Relaxed surfaces of HfTi2N2 (Immm)

Miller indices refer to the conventional cell with roughly a = 3.1 Å, b = 4.2 Å, c = 9.6 Å. A slab's termination, or an adsorbate's site, needn't be the most stable one. Unless it was free, the lattice is the bulk crystal's, which may come from another functional.

A (103) slab (6 Hf, 12 N and 12 Ti atoms), relaxed in r2SCAN:
30
Lattice="4.1069 0 0 -2.0535 6.7045 0 0 0 26.4659" pbc="T T F"
N 0 0.033 7.578
Ti 0 2.075 7.642
N 2.053 2.286 7.586
Hf 2.053 4.521 7.723
Ti 2.053 0.222 7.842
Ti 0 0.002 9.751
N 2.053 4.578 9.844
N 2.053 0.119 9.914
Hf 2.053 2.342 9.908
Ti 0 4.72 10.006
Ti 2.053 4.505 11.944
Hf 2.053 0.175 12.122
N 2.053 2.399 12.116
N 0 4.662 12.125
Ti 0 2.564 12.259
Ti 2.053 2.328 14.207
N 2.053 0.23 14.341
Hf 0 4.717 14.344
N 0 2.493 14.35
Ti 0 0.387 14.522
Ti 2.053 0.173 16.46
N 0 0.314 16.622
Hf 0 2.551 16.558
N 0 4.773 16.552
Ti 2.053 4.89 16.715
Ti 0 4.67 18.624
Hf 0 0.371 18.743
Ti 2.053 2.817 18.824
N 0 2.607 18.88
N 2.053 4.859 18.888

A (011) slab (4 Hf, 8 N and 8 Ti atoms), relaxed in r2SCAN:
20
Lattice="3.1175 0 0 1.5588 5.2248 0 0 0 28.6802" pbc="T T F"
Ti 3.118 4.36 7.604
N 1.559 3.064 7.937
Hf 3.118 1.673 8.642
N 1.559 0.143 9.294
Ti 1.559 4.082 9.872
Ti 1.559 0.773 11.26
N 1.559 4.704 11.826
Hf 3.118 3.253 12.495
N 1.559 1.781 13.074
Ti 3.118 0.49 13.619
Ti 1.559 2.356 15.061
N 3.118 1.065 15.606
Hf 3.118 4.818 16.185
N 1.559 3.366 16.854
Ti 3.118 2.073 17.42
Ti 1.559 3.989 18.808
N 3.118 2.703 19.386
Hf 1.559 1.173 20.038
N 1.559 5.006 20.744
Ti 3.118 3.711 21.076

A (010) slab (6 Hf, 12 N and 12 Ti atoms), relaxed in r2SCAN:
30
Lattice="3.1175 0 0 0 9.6087 0 0 0 25.2673" pbc="T T F"
N 1.559 1.607 7.392
N 1.559 8.002 7.392
Ti 0 2.93 7.569
Ti 0 6.679 7.569
Hf 0 0 7.72
N 0 3.214 9.547
N 0 6.395 9.547
Ti 1.559 1.796 9.57
Hf 1.559 4.804 9.635
Ti 1.559 7.813 9.57
Hf 0 0 11.63
N 1.559 1.577 11.617
Ti 0 2.992 11.598
Ti 0 6.617 11.598
N 1.559 8.032 11.617
N 0 3.228 13.65
Hf 1.559 4.804 13.637
N 0 6.381 13.65
Ti 1.559 1.812 13.67
Ti 1.559 7.796 13.67
Hf 0 0 15.633
N 1.559 1.59 15.72
Ti 0 3.008 15.698
Ti 0 6.6 15.698
N 1.559 8.019 15.72
Hf 1.559 4.804 17.547
Ti 1.559 1.874 17.698
Ti 1.559 7.734 17.698
N 0 3.197 17.875
N 0 6.411 17.875

A (105) slab (14 Hf, 28 N and 28 Ti atoms), relaxed in r2SCAN:
70
Lattice="4.1069 0 0 0 18.3113 0 0 0 26.4514" pbc="T T F"
Hf 0 0.208 7.624
N 0 2.223 8.02
N 2.053 11.507 8.038
Ti 2.053 2.318 8.34
Ti 0 11.629 8.262
N 2.053 4.371 8.542
N 0 13.587 8.536
Ti 0 4.169 8.581
Ti 2.053 13.396 8.567
Hf 2.053 6.464 9.209
Hf 0 15.629 9.209
N 2.053 8.611 9.587
N 0 17.827 9.63
Ti 2.053 17.946 9.835
Ti 0 8.705 9.899
Ti 2.053 10.661 9.916
Ti 0 1.617 10.129
N 0 10.783 10.157
N 2.053 1.694 10.305
Hf 2.053 3.842 10.821
Hf 0 12.973 10.79
N 2.053 6.01 11.292
N 0 15.172 11.299
Ti 0 6.104 11.465
Ti 2.053 15.29 11.483
Ti 2.053 8.069 11.69
Ti 0 17.257 11.662
N 0 8.189 11.866
N 2.053 17.345 11.893
Hf 2.053 1.193 12.436
Hf 0 10.347 12.376
N 0 12.498 12.947
N 2.053 3.346 12.958
Ti 0 3.462 13.144
Ti 2.053 12.625 13.16
Ti 2.053 5.428 13.307
Ti 0 14.577 13.292
N 0 5.544 13.493
N 2.053 14.703 13.504
Hf 0 7.697 14.015
Hf 2.053 16.854 14.075
N 2.053 0.701 14.585
N 0 9.856 14.559
Ti 0 0.821 14.761
Ti 2.053 9.944 14.79
Ti 2.053 2.786 14.986
Ti 0 11.911 14.969
N 0 2.88 15.159
N 2.053 12.029 15.153
Hf 0 5.048 15.63
Hf 2.053 14.228 15.661
N 0 7.196 16.146
Ti 2.053 7.273 16.322
N 2.053 16.418 16.294
Ti 0 16.54 16.536
Ti 2.053 0.185 16.552
Ti 0 9.256 16.616
N 2.053 9.374 16.821
N 0 0.279 16.865
Hf 0 2.427 17.242
Hf 2.053 11.572 17.243
N 0 4.519 17.909
Ti 2.053 4.721 17.87
N 2.053 13.615 17.915
Ti 0 13.805 17.884
Ti 0 6.573 18.112
Ti 2.053 15.572 18.19
N 2.053 6.667 18.432
N 0 15.694 18.414
Hf 2.053 8.682 18.827
